Relaxed surfaces of KYPt4 (P-3m1)

Miller indices refer to the conventional cell with roughly a = 5.5 Å, c = 8.9 Å. A slab's termination, or an adsorbate's site, needn't be the most stable one. Unless it was free, the lattice is the bulk crystal's, which may come from another functional.

A (0001) slab with K3Pt3Y beyond the crystal's formula (K6Pt15Y4), relaxed in r2SCAN:
25
Lattice="5.4324 0 0 -2.7162 4.7046 0 0 0 33.6842" pbc="T T F"
K 0 0 7.109
K 0 3.136 8.248
Pt 1.392 0.804 10.208
Pt 4.04 0.804 10.208
Pt 2.716 3.097 10.208
Y 0 3.136 11.605
Pt 0 0 12.303
Y 2.716 1.568 13.045
Pt 0 1.588 14.443
Pt -1.341 3.911 14.443
Pt 1.341 3.911 14.443
K 2.716 1.568 16.396
Pt 0 0 16.842
K 0 3.136 17.289
Pt 1.375 0.794 19.242
Pt 4.057 0.794 19.242
Pt 2.716 3.117 19.242
Y 0 3.136 20.639
Pt 0 0 21.382
Y 2.716 1.568 22.079
Pt 0 1.608 23.477
Pt -1.324 3.901 23.477
Pt 1.324 3.901 23.477
K 2.716 1.568 25.437
K 0 0 26.575

A (0001) slab with KPt3Y beyond the crystal's formula (K4Pt15Y4), relaxed in r2SCAN:
23
Lattice="5.4324 0 0 -2.7162 4.7046 0 0 0 32.7789" pbc="T T F"
K 0 3.136 7.606
Pt 1.392 0.804 9.785
Pt 4.041 0.804 9.785
Pt 2.716 3.097 9.785
Y 0 3.136 11.118
Pt 0 0 11.865
Y 2.716 1.568 12.568
Pt 0 1.589 13.998
Pt -1.34 3.91 13.998
Pt 1.34 3.91 13.998
K 2.716 1.568 15.933
Pt 0 0 16.389
K 0 3.136 16.846
Pt 1.376 0.795 18.781
Pt 4.056 0.795 18.781
Pt 2.716 3.115 18.781
Y 0 3.136 20.211
Pt 0 0 20.914
Y 2.716 1.568 21.661
Pt 0 1.607 22.994
Pt -1.324 3.901 22.994
Pt 1.324 3.901 22.994
K 2.716 1.568 25.173
